Relaxed structures from a DFT study of the coincidence interface of Al-terminated θ-CuAl2(001) with Ti(0001)

They can include metastable forms and reference structures, such as a clean host or a free molecule. Learned potentials proposed many of the starting structures, and made any amorphous part.

A slab (Al60Cu30Ti60, net moment 1 μB), relaxed in r2SCAN with the first 33 atoms held:
150
Lattice="6.0007 6.0007 0 -12.0015 6.0007 0 0 0 33.5861" pbc="T T F"
Ti -7.492 8.605 16.343
Ti 0.922 6.165 16.366
Ti -0.301 1.353 16.54
Ti -3.84 4.972 16.476
Ti 3.599 5.186 16.598
Ti -0.139 8.637 16.585
Ti -2.747 9.722 16.631
Ti -0.957 4.064 16.787
Ti -9.323 6.45 16.834
Ti -4.796 7.582 16.848
Ti 1.766 3.114 17.114
Ti -6.548 5.341 17.206
Ti -2.065 6.854 17.22
Ti -3.009 1.9 17.275
Ti -5.499 10.45 17.267
Cu 0.561 7.338 18.649
Cu -2.578 4.207 18.675
Cu -8.02 9.751 18.681
Al -4.906 3.702 18.813
Cu -11.01 6.674 18.799
Al -6.831 7.6 18.833
Al 1.985 5.353 18.92
Al -0.518 2.738 19.072
Al -9.131 5.097 19.066
Al 4.624 6.163 19.056
Al -4.099 6.186 19.221
Cu -3.94 8.69 19.168
Al -1.426 8.85 19.175
Al -0.828 5.589 19.504
Cu -6.556 5.29 19.881
Al -9.556 8.259 19.882
Al -5.887 10.033 20.016
Al -3.26 1.994 20.071
Cu -1.904 5.551 6.799
Cu 2.822 6.748 6.85
Cu -6.598 4.379 6.856
Cu -10.309 7.69 6.871
Al -1.474 8.049 7.543
Al -0.781 1.191 7.57
Al -2.522 3.136 7.611
Al -0.082 3.64 7.578
Al 2.328 4.38 7.616
Al -4.259 5.058 7.566
Al -8.558 5.831 7.59
Al 0.402 6.161 7.602
Al -4.985 2.59 7.666
Al -6.102 6.788 7.672
Al -7.986 8.511 7.657
Al -4.996 11.261 7.667
Cu 4.613 4.882 7.805
Cu -3.757 7.375 7.785
Ti -1.959 5.611 9.301
Ti 1.555 1.955 9.366
Ti -6.763 4.349 9.379
Ti 2.75 6.833 9.358
Ti -5.768 9.117 9.415
Ti 0.849 4.786 9.95
Ti -2.809 8.481 9.881
Ti -3.867 3.691 9.988
Ti 5.687 5.991 9.972
Ti -7.625 7.099 9.968
Ti -1.187 2.619 10.099
Ti -4.803 6.27 10.15
Ti 0.001 7.447 10.119
Ti 3.531 3.741 10.155
Ti -9.681 4.998 10.154
Ti 3.801 5.716 11.938
Ti -5.769 3.345 11.979
Ti 1.479 3.323 12.042
Ti -1.033 4.524 11.973
Ti -9.426 6.88 12.018
Ti -2.121 6.972 11.988
Ti -4.584 8.121 12.032
Ti -3.263 2.177 12.058
Ti -6.832 5.767 12.096
Ti -5.681 10.552 12.101
Ti 1.168 6.003 12.402
Ti -7.231 8.401 12.427
Ti -2.438 9.658 12.392
Ti -0.077 1.223 12.496
Ti -3.647 4.827 12.562
Ti 3.304 3.929 14.101
Ti -0.295 7.519 14.055
Ti -1.506 2.747 14.312
Ti -9.876 5.09 14.303
Ti -5.083 6.341 14.31
Ti -6.677 4.165 14.54
Ti 2.968 6.592 14.472
Ti 0.695 4.199 14.587
Ti -1.786 5.394 14.573
Ti -7.718 6.61 14.606
Ti -10.225 7.728 14.588
Ti -5.419 8.981 14.579
Ti -6.533 11.406 14.647
Ti -4.178 2.994 14.66
Ti -2.918 7.852 14.681
Cu 3.393 4.485 20.91
Cu -5.532 7.423 20.926
Cu 0.266 1.403 20.981
Cu -2.73 4.456 21.01
Cu 0.325 7.379 21.005
Cu -2.46 10.144 21.085
Al -9.613 6.308 22.005
Al -7.676 8.324 22.069
Al -1.657 2.412 22.239
Al -4.699 3.404 22.235
Al 1.298 3.458 22.167
Al -3.662 6.412 22.239
Al -4.56 9.362 22.232
Al -6.621 5.4 22.329
Al -0.665 5.384 22.279
Al 2.378 6.406 22.25
Al -1.665 8.26 22.345
Al -6.556 11.334 22.258
Cu 3.374 4.375 23.328
Cu 0.378 1.379 23.358
Cu -2.672 4.391 23.429
Cu -5.666 7.434 23.4
Cu 0.373 7.384 23.444
Cu -8.648 4.396 23.461
Al 4.294 6.453 24.539
Al -9.6 8.349 24.505
Al -3.586 2.331 24.603
Al -6.597 3.443 24.639
Al -0.592 3.449 24.58
Al 1.303 5.325 24.583
Al -4.721 5.363 24.602
Al -1.706 6.447 24.638
Al -7.716 6.47 24.603
Al -3.606 8.336 24.65
Al -6.597 9.467 24.55
Al -4.7 11.344 24.567
Cu 0.347 1.39 25.806
Cu 3.349 4.406 25.8
Cu -8.663 4.403 25.919
Cu -2.645 4.394 25.895
Cu -5.662 7.419 25.889
Cu 0.355 7.382 25.925
Al -1.706 2.307 26.825
Al 1.346 3.399 26.829
Al -0.515 5.252 26.834
Al 5.363 5.374 26.837
Al -9.591 6.516 26.806
Al 2.453 6.462 26.827
Al -7.741 8.369 26.81
Al -4.803 9.542 26.829
Al -4.728 3.478 26.851
Al -6.571 5.34 26.855
Al -3.607 6.458 26.888
Al -1.744 8.292 26.879

A slab (Al60Cu30Ti60), relaxed in r2SCAN with the first 33 atoms held:
150
Lattice="6.0007 6.0007 0 -12.0015 6.0007 0 0 0 32.7349" pbc="T T F"
Ti 0.922 6.165 13.03
Ti -7.492 8.605 13.007
Ti -3.84 4.972 13.141
Ti -0.301 1.353 13.205
Ti -0.139 8.637 13.249
Ti 3.599 5.186 13.262
Ti -2.747 9.722 13.295
Ti -0.957 4.064 13.452
Ti -9.323 6.45 13.499
Ti -4.796 7.582 13.512
Ti 1.766 3.114 13.778
Ti -3.009 1.9 13.94
Ti -6.548 5.341 13.871
Ti -2.065 6.854 13.884
Ti -5.499 10.45 13.931
Cu -2.578 4.207 15.339
Cu 0.561 7.338 15.314
Cu -8.02 9.751 15.345
Al -4.906 3.702 15.478
Cu -11.01 6.674 15.463
Al -6.831 7.6 15.498
Al 1.985 5.353 15.585
Al -0.518 2.738 15.737
Al -9.131 5.097 15.73
Al 4.624 6.163 15.721
Cu -3.94 8.69 15.833
Al -1.426 8.85 15.839
Al -4.099 6.186 15.886
Al -0.828 5.589 16.168
Cu -6.556 5.29 16.546
Al -9.556 8.259 16.547
Al -3.26 1.994 16.735
Al -5.887 10.033 16.68
Ti -7.083 4.382 6.331
Ti -2.287 5.612 6.348
Ti 2.506 6.821 6.33
Ti 1.329 1.919 6.383
Ti -5.878 9.123 6.426
Ti -3.991 3.574 6.541
Ti 0.785 4.731 6.487
Ti 5.573 5.915 6.494
Ti -7.689 7.102 6.484
Ti -2.858 8.336 6.507
Ti -1.367 2.461 6.847
Ti -9.742 4.912 6.839
Ti 3.445 3.67 6.861
Ti -4.96 6.08 6.879
Ti -0.189 7.256 6.869
Ti -5.806 3.305 8.593
Ti -1.021 4.481 8.61
Ti 3.798 5.69 8.575
Ti 1.502 3.34 8.75
Ti -9.417 6.861 8.663
Ti -4.605 8.071 8.676
Ti -3.291 2.178 8.79
Ti -6.881 5.772 8.776
Ti -2.119 6.967 8.79
Ti -5.67 10.577 8.784
Ti -0.08 1.236 9.039
Ti 1.156 6.001 8.975
Ti -7.244 8.421 9.025
Ti -2.47 9.641 9
Ti -3.663 4.824 9.102
Ti -0.269 7.51 10.731
Ti 3.313 3.921 10.782
Ti -1.49 2.722 10.962
Ti -9.863 5.075 10.971
Ti -5.071 6.325 10.96
Ti 2.945 6.587 11.137
Ti -6.697 4.163 11.196
Ti -1.806 5.38 11.232
Ti -10.246 7.723 11.247
Ti -5.438 8.98 11.234
Ti -4.168 3.021 11.325
Ti 0.693 4.217 11.251
Ti -7.717 6.63 11.261
Ti -6.527 11.436 11.301
Ti -2.922 7.87 11.366
Cu 0.263 1.407 17.646
Cu 3.4 4.491 17.575
Cu -5.541 7.427 17.58
Cu -2.719 4.455 17.662
Cu 0.325 7.39 17.659
Cu -2.452 10.137 17.741
Al -9.604 6.313 18.615
Al -7.687 8.322 18.696
Al 1.296 3.472 18.824
Al -1.663 2.403 18.897
Al -4.709 3.429 18.87
Al -0.642 5.374 18.921
Al -3.668 6.415 18.866
Al 2.387 6.403 18.901
Al -4.558 9.363 18.868
Al -6.547 11.338 18.921
Al -6.607 5.398 18.988
Al -1.686 8.239 18.995
Cu 0.385 1.389 20.016
Cu 3.381 4.374 19.993
Cu -5.67 7.443 20.04
Cu -8.65 4.41 20.088
Cu -2.671 4.4 20.058
Cu 0.377 7.395 20.071
Al -3.599 2.357 21.249
Al -0.604 3.455 21.235
Al 1.305 5.344 21.238
Al -10.675 5.372 21.225
Al -4.716 5.378 21.241
Al 4.312 6.447 21.216
Al -9.618 8.376 21.199
Al -6.611 9.45 21.217
Al -6.602 3.447 21.272
Al -1.694 6.449 21.264
Al -7.717 6.472 21.263
Al -3.605 8.349 21.284
Cu 0.348 1.402 22.418
Cu -2.663 4.415 22.449
Cu 3.352 4.414 22.418
Cu -8.656 4.408 22.474
Cu -5.661 7.418 22.457
Cu 0.355 7.403 22.472
Al -1.704 2.351 23.597
Al 1.305 3.449 23.592
Al -4.713 3.466 23.627
Al -6.606 5.371 23.633
Al -0.598 5.351 23.624
Al -9.61 6.466 23.622
Al -3.605 6.475 23.624
Al 2.403 6.453 23.618
Al -7.713 8.37 23.613
Al -4.712 9.467 23.632
Al -6.601 11.354 23.593
Al -1.696 8.361 23.651
Cu 0.347 1.403 24.877
Cu -8.66 4.414 24.933
Cu -2.655 4.409 24.895
Cu 3.344 4.409 24.89
Cu -5.664 7.423 24.921
Cu 0.355 7.406 24.93
Al -3.54 2.313 25.841
Al -0.582 3.465 25.844
Al 1.257 5.297 25.846
Al -6.552 3.515 25.866
Al -4.723 5.354 25.868
Al -7.756 6.513 25.866
Al -1.739 6.483 25.862
Al 4.288 6.471 25.851
Al -9.599 8.35 25.867
Al -3.573 8.317 25.867
Al -6.592 9.504 25.865
Al -4.751 11.336 25.861

A slab (Al60Cu30Ti60, net moment 14.7 μB), relaxed in r2SCAN with the first 33 atoms held:
150
Lattice="6.0007 6.0007 0 -12.0015 6.0007 0 0 0 32.7349" pbc="T T F"
Ti 0.922 6.165 13.03
Ti -7.492 8.605 13.007
Ti -3.84 4.972 13.141
Ti -0.301 1.353 13.205
Ti -0.139 8.637 13.249
Ti 3.599 5.186 13.262
Ti -2.747 9.722 13.295
Ti -0.957 4.064 13.452
Ti -9.323 6.45 13.499
Ti -4.796 7.582 13.512
Ti 1.766 3.114 13.778
Ti -3.009 1.9 13.94
Ti -6.548 5.341 13.871
Ti -2.065 6.854 13.884
Ti -5.499 10.45 13.931
Cu -2.578 4.207 15.339
Cu 0.561 7.338 15.314
Cu -8.02 9.751 15.345
Al -4.906 3.702 15.478
Cu -11.01 6.674 15.463
Al -6.831 7.6 15.498
Al 1.985 5.353 15.585
Al -0.518 2.738 15.737
Al -9.131 5.097 15.73
Al 4.624 6.163 15.721
Cu -3.94 8.69 15.833
Al -1.426 8.85 15.839
Al -4.099 6.186 15.886
Al -0.828 5.589 16.168
Cu -6.556 5.29 16.546
Al -9.556 8.259 16.547
Al -3.26 1.994 16.735
Al -5.887 10.033 16.68
Ti -7.107 4.214 6.445
Ti 2.501 6.615 6.429
Ti 1.294 1.773 6.464
Ti -4.204 3.485 6.491
Ti 0.595 4.652 6.46
Ti -2.304 5.392 6.487
Ti 5.419 5.867 6.473
Ti -7.816 7.07 6.49
Ti -3.005 8.263 6.492
Ti -5.898 9 6.488
Ti -1.36 2.51 6.732
Ti -9.762 4.91 6.72
Ti 3.442 3.706 6.762
Ti -4.947 6.118 6.767
Ti -0.17 7.312 6.785
Ti 3.782 5.628 8.635
Ti -3.255 2.199 8.702
Ti -5.84 3.244 8.662
Ti 1.544 3.353 8.68
Ti -1.04 4.401 8.681
Ti -6.84 5.794 8.704
Ti -9.443 6.783 8.688
Ti -2.084 6.981 8.72
Ti -4.64 8.008 8.705
Ti -5.632 10.604 8.717
Ti 1.107 6.031 8.921
Ti -2.543 9.688 8.942
Ti -0.143 1.292 8.99
Ti -3.722 4.869 9.037
Ti -7.306 8.461 8.986
Ti 3.276 3.891 10.834
Ti -0.306 7.464 10.777
Ti -1.534 2.68 11.038
Ti -9.903 5.045 11.047
Ti -5.108 6.294 11.008
Ti 2.885 6.581 11.116
Ti 1.705 1.709 11.224
Ti -6.761 4.153 11.183
Ti 0.653 4.223 11.206
Ti -1.864 5.358 11.212
Ti -7.756 6.642 11.216
Ti -5.49 8.969 11.207
Ti -4.213 3.046 11.261
Ti 5.434 5.456 11.251
Ti -2.959 7.873 11.329
Cu 0.261 1.41 17.645
Cu 3.397 4.492 17.574
Cu -5.542 7.428 17.579
Cu -2.724 4.46 17.662
Cu 0.324 7.39 17.658
Cu -2.452 10.137 17.739
Al -9.607 6.313 18.611
Al -7.69 8.322 18.696
Al 1.292 3.476 18.819
Al -1.665 2.408 18.897
Al -4.711 3.43 18.871
Al -0.645 5.378 18.922
Al -3.669 6.419 18.868
Al 2.386 6.406 18.903
Al -4.56 9.366 18.868
Al -6.55 11.34 18.919
Al -6.608 5.401 18.987
Al -1.685 8.241 18.993
Cu 0.382 1.393 20.014
Cu 3.378 4.376 19.992
Cu -5.672 7.446 20.039
Cu -8.652 4.413 20.086
Cu -2.675 4.403 20.059
Cu 0.376 7.397 20.071
Al -3.601 2.36 21.249
Al -0.607 3.459 21.235
Al 1.302 5.346 21.238
Al -10.677 5.376 21.222
Al -4.718 5.381 21.242
Al 4.31 6.45 21.215
Al -9.62 8.379 21.198
Al -6.612 9.453 21.216
Al -6.604 3.45 21.27
Al -7.72 6.476 21.261
Al -1.696 6.451 21.263
Al -3.607 8.351 21.282
Cu 0.345 1.407 22.415
Cu 3.35 4.417 22.416
Cu -8.658 4.412 22.47
Cu -2.666 4.419 22.451
Cu -5.663 7.421 22.456
Cu 0.352 7.406 22.472
Al -1.706 2.356 23.599
Al -4.715 3.47 23.628
Al 1.304 3.453 23.591
Al -6.608 5.374 23.632
Al -0.6 5.355 23.625
Al -9.612 6.472 23.616
Al -3.609 6.478 23.626
Al 2.402 6.457 23.616
Al -7.713 8.375 23.615
Al -1.699 8.365 23.649
Al -4.713 9.471 23.63
Al -6.602 11.36 23.592
Cu 0.344 1.409 24.875
Cu -8.662 4.418 24.928
Cu -2.657 4.413 24.898
Cu 3.344 4.412 24.889
Cu -5.667 7.427 24.922
Cu 0.353 7.41 24.928
Al -3.543 2.315 25.84
Al -0.579 3.474 25.842
Al 1.262 5.304 25.846
Al -6.558 3.515 25.866
Al -4.73 5.355 25.866
Al -7.761 6.516 25.863
Al -1.743 6.492 25.861
Al 4.286 6.474 25.85
Al -3.578 8.326 25.867
Al -9.604 8.353 25.866
Al -6.584 9.516 25.86
Al -4.744 11.349 25.861
